Relaxed point defects in Cd2BeO3 (Cmc21)

Each is one defect in a periodic cell, named by the atoms that it adds and removes. Nearby atoms may have rearranged, and its site needn't be the most stable one. Unless it was free, the lattice is the bulk crystal's, which may come from another functional.

N in place of one O atom (Be12Cd24NO35, charge +1, atomic moments summing to 1.5 μB), loosely relaxed in r2SCAN:
72
Lattice="0 0 -9.9438 5.0327 8.6704 0 5.0327 -8.6704 0" pbc="T T T"
Cd 6.58 -1.835 -9.932
O 3.678 -3.989 -9.708
O 6.411 -4.035 -9.708
O 1.366 -1.083 -9.661
O 8.678 -1.124 -9.716
O 3.641 1.773 -9.728
O 6.377 1.796 -9.721
O 4.986 -6.297 -9.161
O 5.033 -0.495 -9.146
O 5.038 5.294 -9.148
Be 4.873 -6.633 -7.574
Be 5.037 4.898 -7.553
Cd 8.484 -1.071 -7.457
Be 5.05 -0.884 -7.549
Cd 3.509 1.78 -7.46
Cd 6.57 1.841 -7.459
Cd 3.491 -3.959 -7.449
Cd 6.626 -3.986 -7.449
Cd 1.596 -1.183 -7.434
N 1.336 1.172 -7.262
O 3.685 -1.778 -7.201
O 6.403 -1.798 -7.236
O 8.631 1.124 -7.219
O 3.682 3.973 -7.221
O 6.423 4.037 -7.232
O 5.047 -5.308 -6.677
O 5.057 0.481 -6.655
O 5.003 6.274 -6.668
Be 5.05 -4.906 -5.068
Be 5.047 0.875 -5.057
Be 5.013 6.673 -5.074
Cd 6.601 -1.821 -4.971
Cd 3.5 3.982 -4.952
Cd 6.603 3.987 -4.965
Cd 3.497 -1.81 -4.938
Cd 8.472 1.081 -4.947
O 3.681 -4.009 -4.771
O 6.419 -4.02 -4.762
O 1.381 -1.088 -4.815
Cd 1.598 1.089 -4.843
O 8.69 -1.107 -4.746
O 3.67 1.778 -4.74
O 6.391 1.799 -4.738
O 5.03 -6.28 -4.191
O 5.057 -0.49 -4.173
O 5.057 5.321 -4.173
Be 5.018 -6.66 -2.58
Be 5.043 -0.878 -2.578
Be 5.054 4.919 -2.574
Cd 3.481 -3.982 -2.494
Cd 6.601 -3.984 -2.492
Cd 1.559 -1.102 -2.509
Cd 8.49 -1.1 -2.484
Cd 3.507 1.827 -2.462
Cd 6.585 1.818 -2.48
O 3.654 -1.778 -2.281
O 6.397 -1.795 -2.252
O 1.375 1.112 -2.297
O 8.69 1.107 -2.275
O 3.678 4.021 -2.27
O 6.417 4.015 -2.263
O 5.037 -5.294 -1.694
O 5.037 0.485 -1.688
O 5.051 6.292 -1.679
Be 5.033 -4.895 -0.097
Be 5.028 0.87 -0.093
Be 5.018 6.668 -0.077
Cd 3.472 -1.791 -0.015
Cd 1.543 1.102 -0.035
Cd 8.449 1.056 -0.02
Cd 3.483 3.978 -0.002
Cd 6.612 3.992 -0.003

N in place of one O atom (Be12Cd24NO35, charge +3), relaxed in r2SCAN:
72
Lattice="0 0 -9.9438 5.0327 8.6704 0 5.0327 -8.6704 0" pbc="T T T"
Cd 3.456 -1.661 -9.912
Cd 6.6 -1.667 -9.904
Cd 1.555 1.028 -9.926
Cd 8.512 1.025 -9.935
Cd 3.494 3.987 -9.899
Cd 6.572 3.984 -9.883
Be 5.032 -4.386 -9.744
O 3.627 -3.867 -9.67
O 6.439 -3.875 -9.673
O 1.346 -1.107 -9.668
O 8.712 -1.109 -9.674
O 3.623 1.794 -9.735
O 6.448 1.787 -9.728
O 5.028 -0.419 -9.093
O 5.027 5.307 -9.114
Be 5.031 -0.85 -7.509
Cd 3.505 1.809 -7.463
Cd 6.57 1.802 -7.458
Be 5.033 4.904 -7.526
Cd 1.55 -1.091 -7.412
Cd 8.521 -1.095 -7.417
O 1.341 1.181 -7.443
O 8.732 1.174 -7.436
Cd 3.401 -3.906 -7.328
Cd 6.674 -3.916 -7.329
Be 5.035 -6.724 -7.237
O 3.66 -1.742 -7.197
O 6.409 -1.746 -7.214
O 3.674 3.989 -7.211
O 6.4 3.99 -7.235
O 5.033 -5.258 -6.73
O 5.033 0.505 -6.626
O 5.036 6.254 -6.642
Be 5.035 6.637 -5.064
Be 5.034 -4.941 -5.048
Cd 6.572 -1.822 -4.951
Be 5.036 0.874 -5.037
Cd 1.664 1.028 -4.989
Cd 8.412 1.018 -4.986
Cd 6.57 3.957 -4.96
Cd 3.495 -1.817 -4.936
Cd 3.503 3.958 -4.938
O 1.383 -1.123 -4.781
O 8.683 -1.135 -4.776
O 3.676 -4.057 -4.699
O 6.391 -4.058 -4.702
O 3.675 1.776 -4.714
O 6.401 1.778 -4.728
O 5.037 -6.395 -4.262
O 5.042 -0.499 -4.148
O 5.046 5.291 -4.136
Be 5.031 -6.96 -2.747
Be 5.034 -0.873 -2.553
Cd 3.374 -3.893 -2.491
Cd 6.676 -3.9 -2.491
Cd 1.554 -1.153 -2.513
Cd 8.501 -1.165 -2.509
Cd 3.48 1.791 -2.453
Cd 6.588 1.789 -2.465
Be 5.037 4.888 -2.539
O 1.379 1.035 -2.281
O 8.686 1.026 -2.294
O 3.67 -1.773 -2.215
O 6.39 -1.781 -2.205
O 3.651 3.989 -2.219
O 6.412 3.981 -2.201
O 5.027 -5.583 -1.709
O 5.036 0.48 -1.658
O 5.035 6.256 -1.658
N 5.019 -5.896 -0.45
Be 5.034 0.908 -0.084
Be 5.032 6.654 -0.068

N in place of one O atom (Be12Cd24NO35, atomic moments summing to 0.8 μB), relaxed in r2SCAN:
72
Lattice="0 0 -9.9438 5.0327 8.6704 0 5.0327 -8.6704 0" pbc="T T T"
Cd 6.617 -1.823 -9.898
Cd 1.536 1.056 -9.897
Cd 6.599 3.999 -9.927
O 1.39 -1.157 -9.803
O 3.672 -3.988 -9.735
O 6.411 -4.024 -9.708
O 8.706 -1.091 -9.708
O 3.647 1.767 -9.725
O 6.389 1.796 -9.729
O 4.995 -6.272 -9.15
O 5.008 5.293 -9.156
O 5.039 -0.486 -9.143
Be 5.029 4.906 -7.552
Be 4.952 -6.63 -7.542
Cd 3.481 -3.941 -7.47
Cd 1.587 -1.108 -7.508
Be 5.048 -0.878 -7.544
Cd 6.574 1.83 -7.46
Cd 6.622 -4.003 -7.44
Cd 8.532 -1.048 -7.442
Cd 3.452 1.777 -7.431
O 6.43 -1.787 -7.267
N 1.345 1.076 -7.306
O 6.419 4.029 -7.26
O 3.69 -1.775 -7.198
O 8.646 1.148 -7.201
O 3.69 3.986 -7.208
O 5.003 -5.263 -6.67
O 5.057 0.492 -6.654
O 5.051 6.278 -6.669
Be 5.033 -4.891 -5.07
Be 5.053 0.876 -5.052
Be 5.034 6.67 -5.073
Cd 6.601 -1.818 -5.004
Cd 1.597 1.092 -4.961
Cd 6.61 3.996 -4.993
Cd 3.468 -1.791 -4.938
Cd 8.491 1.1 -4.941
Cd 3.488 3.949 -4.944
O 6.417 -4.007 -4.765
O 8.691 -1.108 -4.762
O 3.672 -3.996 -4.723
O 1.364 -1.082 -4.734
O 3.682 1.756 -4.697
O 6.401 1.806 -4.742
O 5.065 -6.276 -4.189
O 5.078 -0.499 -4.177
O 5.048 5.298 -4.188
Be 5.033 -6.652 -2.576
Be 5.044 -0.879 -2.578
Be 5.022 4.908 -2.588
Cd 3.456 -3.963 -2.472
Cd 6.593 -3.969 -2.496
Cd 1.531 -1.086 -2.454
Cd 8.466 -1.073 -2.499
Cd 6.561 1.839 -2.485
Cd 3.451 1.79 -2.442
O 3.649 -1.758 -2.296
O 8.673 1.13 -2.289
O 3.655 3.992 -2.286
O 6.391 -1.788 -2.219
O 1.344 1.118 -2.218
O 6.393 4.027 -2.243
O 5.028 -5.278 -1.699
O 5.036 0.487 -1.689
O 4.975 6.272 -1.709
Be 5.036 -4.893 -0.101
Be 5.032 0.878 -0.093
Be 5.014 6.653 -0.113
Cd 3.506 -1.792 -0.03
Cd 8.474 1.087 -0.022
Cd 3.472 3.961 -0.014

N in place of one O atom (Be12Cd24NO35, charge +2, atomic moments summing to 0.8 μB), loosely relaxed in r2SCAN:
72
Lattice="0 0 -9.9438 5.0327 8.6704 0 5.0327 -8.6704 0" pbc="T T T"
Cd 3.455 -1.651 -9.933
Cd 6.604 -1.656 -9.926
Cd 3.469 3.991 -9.9
Cd 6.597 3.989 -9.892
Be 5.032 -4.423 -9.753
O 3.641 -3.834 -9.652
O 6.425 -3.841 -9.652
O 1.345 -1.098 -9.669
O 8.716 -1.1 -9.675
O 3.622 1.79 -9.734
O 6.444 1.786 -9.731
O 5.03 -0.422 -9.092
O 5.031 5.295 -9.122
Be 5.032 -0.842 -7.503
Cd 3.487 1.811 -7.464
Cd 6.586 1.806 -7.461
Be 5.033 4.901 -7.534
Cd 1.552 -1.076 -7.413
Cd 8.519 -1.08 -7.418
O 1.341 1.177 -7.37
O 8.731 1.171 -7.365
Cd 3.402 -3.887 -7.34
Cd 6.668 -3.894 -7.339
Be 5.035 -6.722 -7.207
O 3.659 -1.723 -7.176
O 6.409 -1.725 -7.19
O 3.67 3.992 -7.215
O 6.401 3.991 -7.229
O 5.032 -5.242 -6.739
O 5.036 6.255 -6.654
O 5.034 0.523 -6.632
Be 5.033 -4.928 -5.058
Be 5.033 6.63 -5.07
Be 5.035 0.887 -5.04
Cd 1.653 1.02 -4.954
Cd 8.421 1.014 -4.953
Cd 6.582 3.964 -4.951
Cd 3.493 -1.821 -4.919
Cd 6.574 -1.823 -4.932
Cd 3.489 3.964 -4.937
O 1.38 -1.141 -4.784
O 8.686 -1.148 -4.782
O 3.676 -4.045 -4.705
O 6.392 -4.045 -4.709
O 3.677 1.784 -4.716
O 6.397 1.785 -4.727
O 5.036 -6.362 -4.273
O 5.039 -0.486 -4.149
O 5.04 5.282 -4.139
Be 5.032 -6.918 -2.743
Be 5.034 -0.886 -2.56
Cd 3.428 -3.957 -2.467
Cd 6.63 -3.961 -2.469
Cd 1.555 -1.177 -2.513
Cd 8.506 -1.183 -2.511
Cd 3.476 1.788 -2.452
Cd 6.59 1.786 -2.461
Be 5.036 4.877 -2.539
O 1.384 1.007 -2.352
O 8.683 1.002 -2.359
O 3.673 -1.801 -2.24
O 6.39 -1.807 -2.234
O 3.647 3.985 -2.217
O 6.417 3.98 -2.21
O 5.029 -5.557 -1.734
O 5.035 0.467 -1.655
O 5.035 6.243 -1.653
N 5.027 -5.942 -0.411
Be 5.033 0.911 -0.079
Be 5.031 6.657 -0.062
Cd 1.545 1.046 -0.021
Cd 8.518 1.043 -0.028

N in place of one O atom (Be24Cd48NO71, charge -1), relaxed in r2SCAN:
144
Lattice="0 -11.5606 4.9719 10.0655 5.7803 4.9719 -10.0655 5.7803 4.9719" pbc="T T T"
Be 0.01 -3.764 2.402
Be -0.041 2.024 2.379
Cd -1.512 -1.07 2.511
Cd 1.576 -1.043 2.466
Cd -3.493 1.807 2.494
Cd 3.452 1.782 2.469
N 1.384 1.116 2.601
O -1.425 1.122 2.726
O 0.041 -2.407 3.297
O -0.052 3.398 3.295
Cd 1.564 1.074 4.825
Be -0.045 -7.768 4.873
Be 0.031 -2.013 4.901
Be -5.033 0.875 4.887
Be 5.034 0.872 4.899
Be 0 3.75 4.899
Cd 1.564 -4.713 4.997
Cd -1.572 -4.649 4.97
Cd -3.463 -1.784 4.974
Cd 3.447 -1.795 4.97
Cd -1.538 1.084 4.982
Cd 3.478 3.923 4.967
Cd -6.572 3.974 4.997
Cd -3.458 3.958 4.984
Cd 6.601 3.969 5.001
O -8.669 4.618 5.107
O 1.359 -6.906 5.209
O -1.397 -6.832 5.173
O -3.671 -3.983 5.201
O 3.663 -4.001 5.209
O -1.362 -1.125 5.207
O -6.402 1.77 5.209
O -3.651 1.76 5.207
O 6.416 1.766 5.214
O -1.367 4.647 5.242
O 1.386 4.643 5.206
O 8.703 4.646 5.212
O 1.376 -1.128 5.276
O 3.68 1.756 5.26
O -0.128 -9.105 5.754
O 0.007 -3.388 5.783
O -5.031 -0.493 5.773
O 5.031 -0.507 5.78
O 0.035 2.377 5.785
O -5.01 5.297 5.773
O 5.014 5.275 5.767
Cd -1.568 -6.841 7.44
Be -5.014 -6.664 7.368
Be 5.032 -6.652 7.374
Be 0.007 -3.774 7.381
Be -5.03 -0.872 7.374
Be 5.027 -0.878 7.386
Be 0.02 2 7.383
Be -5.021 4.9 7.376
Be 5.032 4.9 7.373
Be -0.013 7.775 7.367
Cd 1.565 -6.913 7.48
Cd 3.454 -3.961 7.473
Cd 6.581 -3.965 7.469
Cd -3.473 -3.95 7.462
Cd -8.505 -1.097 7.48
Cd -1.538 -1.088 7.475
Cd 1.573 -1.059 7.495
Cd 8.482 -1.046 7.47
Cd -6.6 1.805 7.48
Cd -3.464 1.804 7.471
Cd 3.439 1.794 7.481
Cd 6.567 1.828 7.476
Cd -1.553 4.691 7.494
Cd 1.583 4.681 7.471
Cd -3.481 7.601 7.472
Cd 3.452 7.594 7.479
Cd -6.614 -3.978 7.558
O -3.648 -7.56 7.693
O 3.68 -7.553 7.682
O 1.369 -4.694 7.689
O -1.378 -4.648 7.7
O -6.404 -1.76 7.693
O -3.648 -1.756 7.692
O 3.664 -1.773 7.732
O 6.402 -1.769 7.694
O -8.695 1.1 7.698
O -1.369 1.113 7.7
O 8.679 1.148 7.679
O -6.383 3.987 7.685
O -3.647 4 7.693
O 3.675 3.993 7.725
O 6.429 4.03 7.681
O -1.388 6.887 7.692
O 1.362 6.879 7.698
O 1.366 1.116 7.774
O -4.991 -5.301 8.248
O -0.032 9.137 8.241
O 5.02 -5.279 8.253
O 0.023 -2.405 8.274
O -5.029 0.497 8.259
O 5.025 0.498 8.271
O 0.011 3.377 8.268
O -5.014 6.27 8.266
O 5.017 6.271 8.258
Be -5.011 -4.897 9.844
Be 0.011 9.526 9.84
Be 5.016 -4.912 9.856
Cd 8.485 -4.724 9.949
Be 0.006 -2.029 9.877
Be -5.028 0.882 9.859
Be 5.032 0.875 9.875
Be 0.009 3.759 9.867
Cd -1.563 -4.725 9.96
Cd 1.561 -4.727 9.952
Cd -6.599 -1.806 9.972
Cd -3.471 -1.809 9.956
Cd 3.464 -1.816 9.996
Cd 6.602 -1.826 9.955
Cd -1.55 1.078 9.964
Cd 1.574 1.057 10.015
Cd 3.479 3.938 9.99
Cd -3.477 3.968 9.956
Cd 1.574 6.848 9.963
Cd -1.558 6.859 9.958
Cd -8.527 -4.685 10.095
O -6.371 -3.988 10.094
O -3.639 -4.003 10.177
O 3.646 -4.018 10.185
O 6.386 -4.017 10.17
O -1.37 -1.126 10.174
O 1.368 -1.134 10.246
O 3.661 1.75 10.245
O -3.649 1.771 10.175
O -1.37 4.655 10.178
O 1.383 4.653 10.184
O -0.002 -3.409 10.74
O -5.022 -0.487 10.742
O 5.054 -0.502 10.742
O 0.012 8.168 10.742
O 0.009 2.393 10.761
Cd -1.561 -1.078 12.439
Be -0.01 2.022 12.37
Cd 1.562 -1.053 12.527
O -3.655 -1.761 12.675
O 3.673 -1.773 12.657
O -1.391 1.12 12.652
O 1.349 1.144 12.754
O -0.038 3.411 13.219
